Relaxed point defects in CaGe2O5 (P-1)

Each is one defect in a periodic cell, named by the atoms that it adds and removes. Nearby atoms may have rearranged, and its site needn't be the most stable one. Unless it was free, the lattice is the bulk crystal's, which may come from another functional.

One O vacancy (Ca10Ge20O49, charge +2), relaxed in r2SCAN:
79
Lattice="-0.1638 7.5981 -6.3408 0.7967 8.3058 6.306 9.2503 5.3065 0.0006" pbc="T T T"
O 1.451 8.7 -5.936
Ca 5.694 10.679 -4.882
O -0.002 6.645 -4.839
Ge 2.705 8.664 -4.663
O 6.684 12.586 -3.79
O 2.865 7.199 -3.708
O 7.66 10.067 -3.651
O 2.236 10.016 -3.628
Ge 8.388 11.815 -3.264
Ge 2.969 11.75 -3.18
O 9.12 13.541 -2.795
O 3.679 13.514 -2.75
O 8.379 16.29 -2.717
O 0.762 5.705 -2.562
O 5.284 8.137 -2.629
O 4.665 10.971 -2.612
O 7.526 11.742 -1.661
Ge 3.208 14.83 -1.662
Ge 8.613 14.82 -1.695
Ge 0.947 4.244 -1.606
O 3.666 6.201 -1.559
Ge 4.828 9.516 -1.635
O 2.14 11.578 -1.568
Ca 7.244 7.507 -1.498
Ca 1.84 7.579 -1.518
Ca 5.563 12.875 -1.486
O 5.759 16.78 -1.481
Ca 9.491 18.132 -1.482
O 1.716 14.494 -0.79
O 7.126 14.518 -0.782
O 4.904 3.852 -0.733
O 3.363 9.202 -0.706
O 8.711 9.252 -0.593
O 0.652 9.532 -0.473
O 2.21 4.188 -0.359
O 6.176 9.564 -0.419
O 4.447 14.774 -0.376
Ge 7.653 10.743 -0.247
Ge 3.815 5.287 -0.003
Ge 2.247 10.618 -0.023
Ge 6.039 15.874 0.07
O 5.381 6.418 0.373
O 3.858 11.687 0.369
O 7.628 16.986 0.372
O 9.148 11.62 0.497
O 2.699 6.699 0.686
O 8.19 6.727 0.677
O 1.151 12.022 0.688
O 6.638 11.934 0.764
O 5.003 17.295 0.79
Ca 2.69 13.66 1.415
Ca 8.115 13.697 1.434
Ca 0.52 2.995 1.457
O 3.959 4.344 1.546
Ca 4.195 8.343 1.459
O 2.356 9.68 1.533
Ge 1.266 6.376 1.649
Ge 6.696 6.415 1.555
Ge 5.104 11.672 1.627
O 6.196 14.895 1.564
Ge 8.921 17.023 1.605
O 6.308 7.899 2.454
O 1.411 4.902 2.596
O 5.3 10.196 2.574
O 9.075 15.559 2.575
O 0.789 7.736 2.656
O 4.631 12.997 2.671
Ge 1.51 9.47 3.133
Ge 5.344 14.715 3.17
Ge 6.81 9.411 3.386
O 7.632 11.076 3.587
O 3.202 8.696 3.708
O 2.184 11.208 3.651
O 7.035 13.928 3.697
Ge 7.175 12.465 4.652
O 9.936 14.58 4.744
Ca 4.083 10.541 4.951
O 8.478 12.476 5.853
Ge 0.815 8.295 6.26

One O vacancy (Ca10Ge20O49, charge +1, atomic moments summing to 0.6 μB), relaxed in r2SCAN:
79
Lattice="-0.1638 7.5981 -6.3408 0.7967 8.3058 6.306 9.2503 5.3065 0.0006" pbc="T T T"
O 1.426 8.697 -5.93
Ca 5.692 10.674 -4.883
O -0.042 6.641 -4.802
Ge 2.704 8.683 -4.688
O 2.86 7.23 -3.715
O 2.225 10.037 -3.662
O 7.64 10.042 -3.651
O 6.681 12.563 -3.732
Ge 4.544 6.44 -3.159
Ge 2.962 11.752 -3.183
Ge 8.369 11.764 -3.191
O 5.281 8.156 -2.664
O 3.682 13.484 -2.719
O 9.105 13.479 -2.718
O 8.429 16.27 -2.73
O 0.781 5.665 -2.59
O 4.646 10.963 -2.612
Ge 3.206 14.819 -1.664
Ge 8.62 14.822 -1.69
Ge 0.959 4.21 -1.618
O 3.689 6.236 -1.558
Ge 4.811 9.507 -1.634
O 2.108 11.563 -1.579
O 7.519 11.579 -1.579
Ca 1.817 7.542 -1.486
Ca 7.232 7.517 -1.478
Ca 5.61 12.837 -1.468
O 5.875 16.837 -1.549
Ca 9.476 18.136 -1.486
O 1.722 14.494 -0.764
O 7.135 14.516 -0.782
O 4.914 3.868 -0.746
O 3.321 9.198 -0.735
O 8.745 9.191 -0.638
O 2.242 4.194 -0.386
O 0.64 9.533 -0.448
O 6.099 9.499 -0.375
O 4.47 14.806 -0.41
Ge 7.65 10.652 -0.051
Ge 3.829 5.291 -0.011
Ge 2.231 10.614 -0.025
Ge 6.052 15.897 0.004
O 5.407 6.388 0.372
O 3.817 11.699 0.37
O 9.213 11.69 0.443
O 7.639 16.997 0.36
O 2.74 6.711 0.706
O 8.179 6.723 0.718
O 1.145 12.023 0.694
O 6.571 12.034 0.728
O 4.983 17.313 0.721
Ca 0.49 3.039 1.438
Ca 4.23 8.377 1.427
Ca 2.657 13.679 1.428
Ca 8.101 13.7 1.43
O 3.97 4.35 1.546
O 2.35 9.664 1.529
O 6.196 14.945 1.538
Ge 1.28 6.404 1.642
Ge 6.687 6.389 1.596
Ge 5.078 11.711 1.618
Ge 8.916 17.01 1.606
O 6.243 7.822 2.541
O 1.419 4.926 2.587
O 5.259 10.243 2.58
O 9.079 15.554 2.583
O 0.791 7.742 2.675
O 4.6 13.04 2.661
Ge 1.515 9.462 3.144
Ge 6.873 9.448 3.236
O 7.674 11.137 3.568
O 2.221 11.18 3.638
O 3.206 8.678 3.7
O 7.029 13.951 3.683
Ge 7.189 12.49 4.644
O 9.925 14.572 4.758
Ca 4.151 10.533 4.89
O 8.471 12.495 5.874
Ge 0.805 8.299 6.292

One Ca vacancy (Ca9Ge20O50, charge -2), loosely relaxed in r2SCAN:
79
Lattice="-0.1638 7.5981 -6.3408 0.7967 8.3058 6.306 9.2503 5.3065 0.0006" pbc="T T T"
O 1.518 8.575 -6.069
Ca 5.665 10.696 -4.882
O -0.023 6.673 -4.772
Ge 2.632 8.744 -4.713
O 2.86 7.252 -3.758
O 7.618 10.071 -3.69
O 6.698 12.561 -3.731
O 2.296 9.97 -3.525
Ge 4.541 6.48 -3.188
Ge 2.893 11.73 -3.197
Ge 8.371 11.752 -3.157
O 5.292 8.183 -2.701
O 3.695 13.447 -2.691
O 0.804 5.639 -2.622
O 4.64 10.986 -2.617
O 9.101 13.443 -2.642
O 8.424 16.346 -2.505
Ge 4.786 9.517 -1.662
Ge 3.194 14.789 -1.663
Ge 8.633 14.836 -1.678
Ge 0.946 4.181 -1.613
O 3.734 6.303 -1.557
O 7.497 11.547 -1.557
O 5.904 16.869 -1.594
Ca 1.814 7.536 -1.494
O 2.107 11.57 -1.542
Ca 5.635 12.836 -1.479
Ca 9.459 18.149 -1.499
Ca 7.225 7.507 -1.422
O 8.639 9.209 -0.879
O 1.711 14.473 -0.757
O 4.918 3.9 -0.731
O 3.315 9.191 -0.733
O 7.152 14.503 -0.749
O 2.31 4.23 -0.502
O 0.651 9.508 -0.418
O 6.028 9.503 -0.39
O 4.493 14.793 -0.443
Ge 0.027 0.041 0.017
Ge 3.822 5.308 -0.018
Ge 2.224 10.606 -0.017
Ge 7.664 10.557 -0.004
Ge 6.044 15.922 -0.041
O 9.237 11.673 0.346
O 5.406 6.393 0.426
O 3.799 11.713 0.398
O 7.608 17.026 0.387
O 2.725 6.701 0.706
O 8.168 6.708 0.662
O 1.136 12.019 0.721
O 6.561 12.02 0.706
O 4.956 17.327 0.705
Ca 4.265 8.371 1.442
Ca 2.653 13.701 1.43
Ca 8.076 13.672 1.402
O 3.918 4.337 1.535
O 7.779 9.647 1.533
O 2.375 9.668 1.535
O 6.195 14.967 1.514
Ge 1.236 6.335 1.607
Ge 6.74 6.424 1.625
Ge 5.088 11.703 1.624
Ge 8.893 17.014 1.612
O 0.768 7.751 2.57
O 5.239 10.25 2.601
O 4.609 13.064 2.646
O 9.063 15.548 2.569
O 1.441 5 2.701
O 6.22 7.74 2.678
Ge 1.501 9.436 3.128
Ge 6.981 9.452 3.133
O 7.662 11.203 3.609
O 3.188 8.632 3.675
O 2.221 11.137 3.651
O 7.022 13.978 3.688
Ge 7.202 12.524 4.672
O 9.888 14.498 4.711
Ca 4.167 10.518 4.87
O 8.469 12.497 5.917

One Ca vacancy (Ca9Ge20O50, charge -1, atomic moments summing to 0.8 μB), loosely relaxed in r2SCAN:
79
Lattice="-0.1638 7.5981 -6.3408 0.7967 8.3058 6.306 9.2503 5.3065 0.0006" pbc="T T T"
O 1.518 8.595 -6.064
Ca 5.658 10.687 -4.875
O -0.014 6.681 -4.793
Ge 2.628 8.739 -4.699
O 2.862 7.242 -3.755
O 7.627 10.079 -3.692
O 6.694 12.574 -3.745
O 2.294 9.964 -3.511
Ge 4.538 6.466 -3.177
Ge 2.892 11.723 -3.201
Ge 8.377 11.771 -3.193
O 5.301 8.18 -2.692
O 3.695 13.464 -2.713
O 9.1 13.454 -2.659
O 0.791 5.656 -2.617
O 4.652 10.986 -2.605
O 8.4 16.346 -2.502
Ge 4.803 9.516 -1.654
Ge 3.195 14.794 -1.666
Ge 8.628 14.83 -1.675
Ge 0.944 4.194 -1.617
O 3.734 6.299 -1.554
O 7.495 11.595 -1.596
O 5.851 16.84 -1.554
Ca 7.239 7.498 -1.461
Ca 1.835 7.561 -1.524
O 2.125 11.576 -1.538
Ca 5.608 12.846 -1.478
Ca 9.476 18.144 -1.482
O 8.638 9.222 -0.854
O 1.713 14.477 -0.764
O 4.914 3.886 -0.739
O 3.34 9.194 -0.718
O 7.141 14.505 -0.75
O 2.296 4.236 -0.497
O 0.657 9.507 -0.428
O 6.075 9.511 -0.383
O 4.481 14.786 -0.43
Ge 7.654 10.602 -0.093
Ge 0.045 0.053 0.002
Ge 3.813 5.298 -0.022
Ge 2.233 10.608 -0.016
Ge 6.03 15.906 0.001
O 5.395 6.394 0.42
O 9.193 11.634 0.409
O 3.817 11.705 0.4
O 7.602 17.013 0.389
O 8.174 6.719 0.643
O 2.71 6.698 0.69
O 1.138 12.019 0.715
O 6.577 11.993 0.712
O 4.959 17.317 0.734
Ca 4.24 8.356 1.448
Ca 2.662 13.694 1.427
Ca 8.085 13.68 1.405
O 3.916 4.331 1.532
O 2.376 9.672 1.534
O 6.193 14.94 1.531
Ge 1.249 6.333 1.622
Ge 6.743 6.411 1.588
O 7.799 9.682 1.56
Ge 5.094 11.693 1.634
Ge 8.896 17.018 1.608
O 0.771 7.75 2.571
O 6.269 7.799 2.587
O 5.261 10.234 2.606
O 9.065 15.551 2.565
O 1.432 4.98 2.696
O 4.615 13.044 2.661
Ge 1.504 9.442 3.122
Ge 6.933 9.442 3.237
O 2.208 11.149 3.648
O 7.657 11.164 3.601
O 3.189 8.641 3.677
O 7.029 13.96 3.683
Ge 7.198 12.513 4.668
O 9.894 14.503 4.702
Ca 4.126 10.518 4.907
O 8.47 12.487 5.901

One Ge vacancy (Ca10Ge19O50, charge -4), loosely relaxed in r2SCAN:
79
Lattice="-0.1638 7.5981 -6.3408 0.7967 8.3058 6.306 9.2503 5.3065 0.0006" pbc="T T T"
O 1.383 8.641 -5.934
O -0.064 6.48 -4.905
Ca 5.701 10.671 -4.9
Ge 2.705 8.666 -4.75
Ca 9.319 15.51 -4.151
O 2.867 7.223 -3.761
O 6.657 12.512 -3.772
O 2.332 9.976 -3.617
O 7.643 10.064 -3.622
Ge 4.556 6.479 -3.162
Ge 2.972 11.757 -3.176
Ge 8.442 11.844 -3.192
O 9.153 13.461 -2.942
O 5.285 8.213 -2.686
O 3.72 13.468 -2.699
O 0.861 5.641 -2.65
O 4.67 10.99 -2.625
O 8.299 16.359 -2.475
Ge 3.152 14.771 -1.654
Ge 0.969 4.235 -1.602
O 3.643 6.323 -1.564
Ca 1.629 7.746 -1.566
Ge 4.815 9.544 -1.637
O 2.157 11.553 -1.552
O 7.579 11.575 -1.561
O 5.811 16.895 -1.587
Ca 7.242 7.548 -1.458
Ca 5.734 12.896 -1.487
Ca 9.348 17.917 -1.414
O 1.604 14.43 -0.89
O 4.881 3.92 -0.755
O 8.697 9.195 -0.815
O 6.973 14.526 -0.806
O 3.373 9.18 -0.706
O 2.29 4.233 -0.426
O 6.091 9.526 -0.401
O 0.767 9.461 -0.296
O 4.296 14.832 -0.314
Ge 6.09 15.868 -0.092
Ge 9.84 21.142 -0.066
Ge 3.804 5.34 -0.026
Ge 2.166 10.524 -0.006
Ge 7.708 10.585 -0.004
O 9.316 11.634 0.318
O 5.391 6.41 0.37
O 3.881 11.726 0.367
O 7.63 17.074 0.416
O 8.131 6.669 0.693
O 1.182 12.024 0.745
O 6.659 12.029 0.722
O 4.977 17.33 0.678
O 2.771 6.711 0.794
Ca 8.26 13.878 0.893
Ca 4.266 8.408 1.442
Ca 2.714 13.663 1.392
O 3.972 4.362 1.542
O 7.832 9.629 1.535
Ge 1.253 6.35 1.63
Ge 6.653 6.384 1.63
O 2.506 9.781 1.645
Ge 5.156 11.72 1.6
O 6.206 14.99 1.552
Ge 8.927 17.05 1.632
O 0.766 7.786 2.529
O 1.436 4.906 2.627
O 6.16 7.758 2.6
O 5.282 10.262 2.577
O 9.09 15.566 2.574
O 4.654 13.038 2.673
Ge 1.502 9.446 3.132
Ge 6.98 9.444 3.201
O 7.647 11.245 3.605
O 3.175 8.638 3.718
O 2.213 11.141 3.728
O 6.997 14.067 3.789
Ge 7.168 12.552 4.644
O 9.869 14.497 4.725
Ca 4.167 10.55 4.85
O 8.383 12.516 5.936

One Ge vacancy (Ca10Ge19O50, charge -3, atomic moments summing to 0.9 μB), loosely relaxed in r2SCAN:
79
Lattice="-0.1638 7.5981 -6.3408 0.7967 8.3058 6.306 9.2503 5.3065 0.0006" pbc="T T T"
O 1.384 8.656 -5.918
O -0.066 6.488 -4.904
Ca 5.701 10.698 -4.884
Ge 2.703 8.672 -4.733
Ca 9.311 15.479 -4.169
O 2.895 7.209 -3.787
O 6.649 12.52 -3.772
O 2.314 9.976 -3.607
O 7.646 10.072 -3.614
Ge 2.963 11.75 -3.17
Ge 8.448 11.854 -3.184
O 9.139 13.473 -2.918
O 5.296 8.206 -2.712
O 3.704 13.466 -2.711
O 0.855 5.647 -2.64
O 4.667 10.994 -2.609
O 8.197 16.257 -2.393
Ge 3.184 14.781 -1.656
Ge 0.958 4.238 -1.599
O 3.667 6.321 -1.578
Ca 1.628 7.734 -1.553
Ge 4.823 9.531 -1.641
O 2.135 11.546 -1.553
O 7.57 11.569 -1.555
O 5.783 16.927 -1.584
Ca 7.245 7.536 -1.463
Ca 5.75 12.917 -1.535
Ca 9.365 17.94 -1.384
O 1.654 14.43 -0.856
O 7.091 14.681 -0.887
O 4.893 3.919 -0.756
O 8.704 9.187 -0.774
O 3.374 9.177 -0.715
O 2.287 4.234 -0.434
O 6.096 9.511 -0.395
O 4.401 14.817 -0.372
O 0.755 9.463 -0.277
Ge 6.085 15.96 -0.068
Ge 9.85 21.139 -0.066
Ge 3.803 5.335 -0.036
Ge 2.164 10.519 -0.004
Ge 7.704 10.58 0.008
O 5.391 6.406 0.362
O 9.288 11.634 0.352
O 3.865 11.731 0.351
O 7.628 17.101 0.414
O 8.125 6.664 0.692
O 1.17 12.027 0.744
O 6.658 12.046 0.71
O 4.975 17.352 0.695
O 2.749 6.697 0.775
Ca 8.312 13.873 0.951
Ca 4.246 8.39 1.429
Ca 2.697 13.657 1.398
O 3.952 4.356 1.539
O 6.238 14.976 1.493
Ge 1.249 6.329 1.642
Ge 6.644 6.387 1.626
O 7.822 9.6 1.575
O 2.509 9.772 1.646
Ge 5.144 11.731 1.572
Ge 8.926 17.053 1.644
O 1.399 4.875 2.638
O 6.133 7.742 2.626
O 0.778 7.766 2.554
O 5.261 10.268 2.553
O 9.089 15.561 2.574
O 4.66 13.045 2.654
Ge 1.513 9.446 3.135
Ge 5.369 14.771 3.122
Ge 6.901 9.45 3.185
O 7.652 11.188 3.622
O 3.187 8.652 3.732
O 2.198 11.153 3.715
O 7.02 14.034 3.736
Ge 7.173 12.534 4.628
O 9.886 14.501 4.73
Ca 4.14 10.581 4.849
O 8.41 12.5 5.9

One interstitial O atom (Ca10Ge20O51, charge -2), loosely relaxed in r2SCAN:
81
Lattice="-0.1638 7.5981 -6.3408 0.7967 8.3058 6.306 9.2503 5.3065 0.0006" pbc="T T T"
Ge -0.128 7.64 -6.31
O 1.414 8.655 -5.833
Ca 5.646 10.712 -4.897
O -0.08 6.609 -4.814
Ge 2.715 8.747 -4.498
O 2.276 10.514 -4.381
O 2.976 6.988 -4.158
O 6.677 12.579 -3.771
O 7.627 10.078 -3.67
Ge 2.953 11.812 -3.284
Ge 8.362 11.807 -3.203
O 5.368 8.099 -2.773
O 9.138 13.526 -2.772
O 2.925 8.932 -2.704
O 4.597 10.994 -2.695
O 3.626 13.486 -2.65
O 8.445 16.296 -2.679
O 0.801 5.718 -2.631
Ge 4.539 9.4 -1.857
O 2.064 11.438 -1.668
Ge 8.641 14.836 -1.701
Ge 0.974 4.286 -1.632
O 3.694 6.32 -1.63
O 7.577 11.673 -1.579
Ge 3.193 14.843 -1.632
O 5.912 16.919 -1.588
Ca 7.161 7.559 -1.464
Ca 5.604 12.828 -1.52
Ca 9.469 18.141 -1.508
Ca 1.794 7.567 -1.406
O 4.911 3.936 -0.754
O 8.727 9.232 -0.766
O 7.151 14.524 -0.824
O 6.051 9.572 -0.694
O 1.71 14.503 -0.747
O 4.565 14.802 -0.533
O 2.265 4.332 -0.423
O 3.472 9.27 -0.42
O 0.634 9.497 -0.413
Ge 3.859 5.411 -0.069
Ge 7.526 10.58 -0.11
Ge 2.241 10.614 -0.032
Ge 6.037 15.929 -0.04
O 5.459 6.549 0.262
O 7.623 17.04 0.343
O 9.19 11.691 0.404
O 3.74 11.815 0.38
O 1.09 12.011 0.637
O 8.163 6.734 0.741
O 2.711 6.794 0.691
O 6.516 12.015 0.652
O 4.971 17.304 0.728
Ca 0.354 3.139 1.383
Ca 8.097 13.675 1.368
O 6.274 14.914 1.449
Ca 4.193 8.387 1.538
O 7.653 9.632 1.464
Ca 2.589 13.603 1.465
O 4.159 4.703 1.555
Ge 6.643 6.432 1.589
Ge 1.234 6.462 1.607
O 2.326 9.757 1.596
Ge 5.047 11.696 1.585
Ge 8.876 17.032 1.598
O 0.763 7.821 2.634
O 5.213 10.238 2.558
O 9.054 15.597 2.598
O 1.399 5.078 2.654
O 6.174 7.731 2.691
O 4.657 12.977 2.708
Ge 5.335 14.759 3.026
Ge 6.896 9.473 3.127
Ge 1.48 9.517 3.171
O 7.667 11.168 3.591
O 7.041 13.958 3.639
O 2.244 11.218 3.683
O 3.168 8.714 3.754
Ge 7.194 12.521 4.628
O 9.912 14.606 4.783
Ca 4.148 10.552 4.998
O 8.467 12.536 5.869

One interstitial O atom (Ca10Ge20O51, charge -1, atomic moments summing to 0.9 μB), loosely relaxed in r2SCAN:
81
Lattice="-0.1638 7.5981 -6.3408 0.7967 8.3058 6.306 9.2503 5.3065 0.0006" pbc="T T T"
O 1.408 8.672 -5.862
Ca 5.652 10.713 -4.902
O -0.064 6.619 -4.814
Ge 2.717 8.663 -4.606
O 2.254 10.427 -4.182
O 2.948 6.973 -4.086
O 6.674 12.574 -3.776
O 7.623 10.075 -3.672
Ge 8.361 11.799 -3.207
Ge 2.969 11.871 -3.234
O 2.866 9.021 -2.801
O 9.126 13.522 -2.77
O 5.299 8.12 -2.745
O 4.606 11.023 -2.668
O 3.658 13.53 -2.671
O 8.455 16.301 -2.681
O 0.799 5.71 -2.619
Ge 4.608 9.462 -1.802
Ge 8.639 14.84 -1.706
Ge 0.971 4.268 -1.632
O 3.672 6.308 -1.625
O 2.083 11.472 -1.648
O 7.568 11.662 -1.585
Ge 3.2 14.87 -1.628
O 5.922 16.909 -1.597
Ca 7.165 7.567 -1.469
Ca 5.628 12.858 -1.511
Ca 9.466 18.148 -1.51
Ca 1.766 7.554 -1.415
O 8.724 9.229 -0.763
O 1.716 14.507 -0.753
O 7.157 14.532 -0.81
O 4.915 3.943 -0.747
O 6.056 9.576 -0.64
O 3.431 9.232 -0.486
O 4.549 14.821 -0.499
O 2.257 4.277 -0.404
O 0.644 9.502 -0.434
Ge 3.843 5.396 -0.061
Ge 7.557 10.601 -0.098
Ge 0.016 0.028 0.014
Ge 2.233 10.61 -0.029
Ge 6.054 15.933 -0.047
O 5.434 6.518 0.292
O 7.617 17.044 0.345
O 9.204 11.707 0.387
O 3.752 11.784 0.381
O 1.088 12.005 0.638
O 8.161 6.732 0.726
O 2.712 6.78 0.687
O 6.53 12.029 0.654
O 4.963 17.317 0.699
Ca 0.348 3.135 1.381
Ca 8.093 13.686 1.379
O 4.087 4.613 1.545
Ca 4.204 8.384 1.515
O 7.685 9.655 1.472
Ca 2.587 13.576 1.47
O 6.262 14.939 1.468
Ge 6.652 6.431 1.591
Ge 1.235 6.465 1.609
O 2.324 9.727 1.575
Ge 5.065 11.69 1.58
Ge 8.875 17.031 1.597
O 1.415 5.061 2.635
O 0.76 7.809 2.647
O 5.225 10.232 2.552
O 9.05 15.592 2.592
O 6.191 7.74 2.68
O 4.668 12.962 2.715
Ge 5.34 14.733 3.047
Ge 6.91 9.474 3.122
Ge 1.481 9.514 3.163
O 2.235 11.229 3.64
O 7.663 11.18 3.593
O 3.174 8.725 3.741
O 7.036 13.977 3.656
Ge 7.195 12.528 4.632
O 9.915 14.614 4.777
Ca 4.19 10.582 4.886
O 8.471 12.537 5.87

One interstitial Ca atom (Ca11Ge20O50, charge +2), loosely relaxed in r2SCAN:
81
Lattice="-0.1638 7.5981 -6.3408 0.7967 8.3058 6.306 9.2503 5.3065 0.0006" pbc="T T T"
O 1.425 8.74 -5.936
Ca 5.677 10.764 -4.918
Ge 2.81 8.752 -4.785
O -0.055 6.879 -4.705
Ca 0.184 9.007 -3.975
O 2.171 10.128 -3.83
O 7.598 10.069 -3.823
O 2.826 7.358 -3.709
O 6.679 12.599 -3.715
Ge 4.51 6.488 -3.157
Ge 2.95 11.79 -3.163
Ge 8.271 11.663 -3.13
O 0.752 5.678 -2.706
O 5.267 8.169 -2.659
O 4.596 10.941 -2.661
O 8.461 16.091 -2.663
O 3.683 13.459 -2.617
O 8.967 13.304 -2.212
Ge 0.954 4.216 -1.768
O 3.654 6.264 -1.572
Ge 4.768 9.508 -1.638
O 7.36 11.392 -1.593
O 2.044 11.475 -1.605
Ge 3.174 14.837 -1.647
O 5.924 16.813 -1.611
Ca 7.19 7.529 -1.481
Ca 9.442 18.083 -1.49
Ca 5.572 12.788 -1.44
Ge 8.534 14.86 -1.38
Ca 1.775 7.475 -1.31
O 8.707 9.211 -0.863
O 3.265 9.199 -0.764
O 1.669 14.493 -0.756
O 4.892 3.895 -0.746
O 7 14.44 -0.677
O 2.228 4.261 -0.506
O 5.999 9.481 -0.343
O 4.374 14.907 -0.336
O 0.612 9.536 -0.239
Ge 3.826 5.325 -0.03
Ge 2.254 10.637 -0.001
Ge 7.575 10.566 -0.002
Ge 6.023 15.906 -0.032
O 7.74 16.872 0.222
O 5.389 6.396 0.324
O 3.837 11.72 0.322
O 9.28 11.569 0.397
O 5.067 17.4 0.648
O 2.753 6.749 0.743
O 8.118 6.751 0.684
O 6.584 12.003 0.746
O 1.19 12.064 0.715
Ca 0.681 3.656 1.056
Ca 4.262 8.433 1.406
Ca 2.652 13.778 1.402
O 3.925 4.406 1.537
O 7.811 9.592 1.527
O 2.392 9.682 1.536
Ca 8.004 13.693 1.522
Ge 8.929 16.98 1.542
Ge 6.61 6.418 1.592
Ge 5.063 11.729 1.615
O 6.157 15.033 1.562
Ge 1.271 6.5 1.663
O 6.15 7.753 2.631
O 5.26 10.277 2.592
O 4.562 13.095 2.612
O 9.075 15.595 2.606
O 1.449 5.057 2.671
O 0.722 7.814 2.663
Ge 6.929 9.422 3.125
Ge 1.51 9.491 3.121
O 7.689 11.12 3.639
O 2.279 11.17 3.575
O 3.17 8.662 3.685
O 6.996 13.944 3.686
Ge 7.168 12.479 4.642
O 9.913 14.604 4.74
Ca 4.221 10.543 4.768
O 8.438 12.498 5.911
Ge 9.968 13.577 6.203

One interstitial Ge atom (Ca10Ge21O50, charge +4), loosely relaxed in r2SCAN:
81
Lattice="-0.1638 7.5981 -6.3408 0.7967 8.3058 6.306 9.2503 5.3065 0.0006" pbc="T T T"
O 1.199 8.688 -5.837
Ca 5.788 10.817 -5.035
O 0.031 6.772 -4.711
Ge 1.127 8.168 -4.131
Ge 3.693 8.779 -3.994
O 2.696 7.243 -3.832
O 7.605 10 -3.753
O 6.752 12.538 -3.73
O 2.187 9.684 -3.606
Ge 8.293 11.581 -3.152
Ge 2.961 11.918 -3.132
O 4.94 8.359 -2.757
O 4.57 10.95 -2.689
O 3.685 13.55 -2.7
O 9.223 13.531 -2.708
O 8.478 16.261 -2.684
O 0.778 5.688 -2.643
Ge 0.968 4.2 -1.702
O 3.677 6.229 -1.579
O 2.087 11.488 -1.61
Ge 3.193 14.869 -1.621
Ge 8.644 14.909 -1.61
O 5.914 16.84 -1.578
Ca 7.201 7.595 -1.517
Ge 4.741 9.68 -1.477
O 7.523 11.58 -1.546
Ca 5.655 12.895 -1.509
Ca 9.458 18.11 -1.513
Ca 1.744 7.417 -1.17
O 4.892 3.885 -0.751
O 8.718 9.232 -0.801
O 3.265 9.144 -0.714
O 1.686 14.512 -0.75
O 7.173 14.466 -0.733
O 2.202 4.233 -0.418
O 0.635 9.484 -0.37
O 6.1 9.485 -0.416
O 4.483 14.797 -0.394
Ge 3.803 5.259 0.022
Ge 2.214 10.558 -0.019
Ge 7.682 10.627 0.011
Ge 6.073 15.885 -0.05
O 3.882 11.588 0.264
O 7.692 16.927 0.281
O 5.362 6.312 0.441
O 9.271 11.693 0.397
O 8.121 6.72 0.689
O 1.173 12.002 0.673
O 6.584 12.015 0.713
O 5.096 17.357 0.721
O 2.756 6.659 0.783
Ca 0.48 3.241 1.258
Ca 2.716 13.565 1.278
O 2.364 9.635 1.536
O 7.781 9.641 1.527
Ca 8.082 13.676 1.451
Ge 8.928 16.947 1.54
O 3.865 4.228 1.554
Ge 6.677 6.408 1.634
Ca 4.224 8.303 1.552
Ge 5.107 11.574 1.562
O 6.109 15.012 1.623
Ge 1.253 6.401 1.688
O 1.427 4.919 2.624
O 5.254 10.179 2.594
O 4.545 12.909 2.601
O 9.054 15.541 2.562
O 0.772 7.738 2.701
O 6.211 7.701 2.719
Ge 6.93 9.424 3.143
Ge 1.503 9.476 3.121
Ge 5.348 14.425 3.17
O 7.675 11.15 3.616
O 2.249 11.176 3.584
O 7.032 13.943 3.727
O 3.168 8.712 3.756
Ge 7.194 12.452 4.67
O 9.845 14.619 4.687
Ca 4.167 10.514 4.915
O 8.458 12.479 5.945
Ge 9.952 13.638 6.158

One interstitial Ge atom (Ca10Ge21O50, charge +2), loosely relaxed in r2SCAN:
81
Lattice="-0.1638 7.5981 -6.3408 0.7967 8.3058 6.306 9.2503 5.3065 0.0006" pbc="T T T"
O 1.547 8.638 -6.086
Ca 5.641 10.728 -4.91
Ge 2.792 8.763 -4.778
O -0.017 6.884 -4.66
Ge 0.257 8.614 -3.961
O 7.582 10.015 -3.854
O 2.402 10.244 -3.923
O 2.84 7.342 -3.718
O 6.691 12.53 -3.735
Ge 4.537 6.494 -3.155
Ge 3.024 11.836 -3.177
Ge 8.209 11.544 -3.095
O 5.279 8.191 -2.669
O 0.71 5.655 -2.646
O 4.666 10.985 -2.62
O 3.714 13.493 -2.595
O 8.45 16.199 -2.64
O 8.85 13.342 -2.348
Ge 0.965 4.207 -1.659
O 3.663 6.275 -1.574
Ge 4.798 9.53 -1.633
O 7.345 11.36 -1.558
O 2.09 11.496 -1.625
Ge 3.203 14.863 -1.629
O 5.901 16.792 -1.6
Ca 7.181 7.552 -1.47
Ca 9.48 18.104 -1.537
Ca 5.58 12.804 -1.4
Ge 8.54 14.949 -1.417
Ca 1.787 7.51 -1.337
O 3.293 9.208 -0.768
O 8.719 9.191 -0.765
O 1.692 14.478 -0.752
O 4.903 3.908 -0.731
O 7.045 14.431 -0.687
O 2.228 4.269 -0.395
O 0.66 9.507 -0.34
O 6.012 9.47 -0.318
O 4.415 14.845 -0.33
Ge 3.856 5.358 -0.026
Ge 2.284 10.645 -0.031
Ge 7.597 10.562 0.045
Ge 6.025 15.876 -0.025
O 7.781 16.823 0.176
O 5.5 6.432 0.268
O 3.851 11.736 0.343
O 9.251 11.66 0.389
O 2.767 6.784 0.713
O 1.204 12.065 0.692
O 5.087 17.349 0.665
O 6.587 12.006 0.757
O 8.25 6.69 0.855
Ca 0.621 3.44 1.27
Ca 4.284 8.436 1.41
Ca 2.698 13.73 1.422
O 2.405 9.712 1.529
Ca 8.036 13.661 1.525
Ge 8.951 16.941 1.505
O 4.08 4.574 1.578
Ge 6.631 6.391 1.623
Ge 1.287 6.488 1.629
O 7.808 9.628 1.574
Ge 5.08 11.723 1.638
O 6.195 15.009 1.567
O 1.495 5.063 2.641
O 6.176 7.733 2.648
O 5.258 10.268 2.611
O 4.59 13.088 2.641
O 9.094 15.576 2.588
O 0.77 7.807 2.659
Ge 1.528 9.499 3.113
Ge 6.923 9.435 3.157
O 2.272 11.19 3.622
O 3.18 8.677 3.691
O 7.676 11.148 3.67
O 7.017 13.969 3.71
Ge 7.186 12.509 4.672
O 9.891 14.624 4.73
Ca 4.218 10.541 4.812
O 8.478 12.526 5.931
Ge 10.031 13.579 6.15
